Relaxed structures: Na4AsI

In Na4AsI, every Na atom was replaced by Li, K or Ag. Each began in the structure of Na4AsI, and the atoms and the lattice relaxed within its symmetry.

Na4AsI (I4/mmm), relaxed in PBE (VASP):
{"group": "I4/mmm", "cell": {"a": 6.901, "c": 8.13}, "sites": [["As", "2b", 0, 0, 0.5], ["I", "2a", 0, 0, 0], ["Na", "8f", 0.25, 0.25, 0.25]]}

Ag4AsI (I4/mmm), held on the lattice of Na4AsI, relaxed in PBE (VASP):
{"group": "I4/mmm", "cell": {"a": 6.905, "c": 8.125}, "sites": [["Ag", "8f", 0.25, 0.25, 0.25], ["As", "2b", 0, 0, 0.5], ["I", "2a", 0, 0, 0]]}
